Relaxed crystal structures

WSeS (P-6m2), relaxed in r2SCAN+rVV10:
{"group": "P-6m2", "cell": {"a": 3.233, "c": 12.831}, "sites": [["W", "1c", "1/3", "2/3", 0], ["W", "1f", "2/3", "1/3", 0.5], ["S", "2i", "2/3", "1/3", 0.1201], ["Se", "2h", "1/3", "2/3", 0.3682]]}

WSeS (P-6), relaxed in r2SCAN+rVV10:
{"group": "P-6", "cell": {"a": 8.552, "c": 13.375}, "sites": [["W", "1a", 0, 0, 0], ["W", "3j", 0.1434, 0.4289, 0], ["W", "3j", 0.7153, 0.1432, 0], ["S", "2h", "1/3", "2/3", 0.1156], ["S", "6l", 0.4769, 0.0945, 0.1149], ["S", "6l", 0.1902, 0.2375, 0.1154], ["W", "1d", "1/3", "2/3", 0.5], ["W", "3k", 0.7622, 0.8103, 0.5], ["W", "3k", 0.9056, 0.5235, 0.5], ["Se", "2g", 0, 0, 0.3732], ["Se", "6l", 0.4279, 0.1435, 0.374], ["Se", "6l", 0.5708, 0.8568, 0.3733]]}

WSeS (P-6m2), relaxed in r2SCAN+rVV10:
{"group": "P-6m2", "cell": {"a": 3.236, "c": 12.996}, "sites": [["W", "1a", 0, 0, 0], ["W", "1b", 0, 0, 0.5], ["S", "2i", "2/3", "1/3", 0.1185], ["Se", "2h", "1/3", "2/3", 0.37]]}

WSeS (P-3m1), relaxed in r2SCAN+rVV10:
{"group": "P-3m1", "cell": {"a": 3.233, "c": 25.671}, "sites": [["W", "2d", "1/3", "2/3", 0.1206], ["S", "2d", "1/3", "2/3", 0.9394], ["S", "2d", "1/3", "2/3", 0.8194], ["W", "2d", "1/3", "2/3", 0.6295], ["Se", "2d", "1/3", "2/3", 0.3046], ["Se", "2d", "1/3", "2/3", 0.4364]]}

MoSeS (P-3m1), relaxed in r2SCAN+rVV10:
{"group": "P-3m1", "cell": {"a": 3.238, "c": 25.558}, "sites": [["Mo", "2d", "1/3", "2/3", 0.1205], ["S", "2d", "1/3", "2/3", 0.9395], ["S", "2d", "1/3", "2/3", 0.8194], ["Mo", "2d", "1/3", "2/3", 0.6296], ["Se", "2d", "1/3", "2/3", 0.3046], ["Se", "2d", "1/3", "2/3", 0.4362]]}

WSeS (P-6m2), relaxed in r2SCAN+rVV10:
{"group": "P-6m2", "cell": {"a": 3.233, "c": 38.516}, "sites": [["W", "1c", "1/3", "2/3", 0], ["S", "2i", "2/3", "1/3", 0.04], ["W", "2i", "2/3", "1/3", 0.1608], ["S", "2h", "1/3", "2/3", 0.1208], ["S", "2h", "1/3", "2/3", 0.2008], ["W", "2h", "1/3", "2/3", 0.3274], ["Se", "2i", "2/3", "1/3", 0.2835], ["Se", "2i", "2/3", "1/3", 0.3713], ["W", "1f", "2/3", "1/3", 0.5], ["Se", "2h", "1/3", "2/3", 0.4561]]}

WTeSe (P-3m1), relaxed in r2SCAN+rVV10:
{"group": "P-3m1", "cell": {"a": 3.415, "c": 27.471}, "sites": [["W", "2d", "1/3", "2/3", 0.118], ["Se", "2d", "1/3", "2/3", 0.9412], ["Se", "2d", "1/3", "2/3", 0.8227], ["W", "2d", "1/3", "2/3", 0.6321], ["Te", "2d", "1/3", "2/3", 0.3006], ["Te", "2d", "1/3", "2/3", 0.4353]]}

WSeS (Pm), relaxed in r2SCAN+rVV10:
{"group": "Pm", "cell": {"a": 5.597, "b": 3.238, "c": 13.084, "beta": 91.51}, "sites": [["W", "1a", 0, 0, 0], ["W", "1a", 0.0108, 0, 0.501], ["W", "1b", 0.4995, 0.5, 0.5017], ["W", "1b", 0.4997, 0.5, 0.9998], ["Se", "1a", 0.3252, 0, 0.8689], ["Se", "1a", 0.6636, 0, 0.373], ["Se", "1a", 0.6811, 0, 0.6301], ["Se", "1b", 0.8419, 0.5, 0.1307], ["S", "1a", 0.34, 0, 0.1158], ["S", "1b", 0.1647, 0.5, 0.3829], ["S", "1b", 0.1778, 0.5, 0.6193], ["S", "1b", 0.8261, 0.5, 0.8843]]}
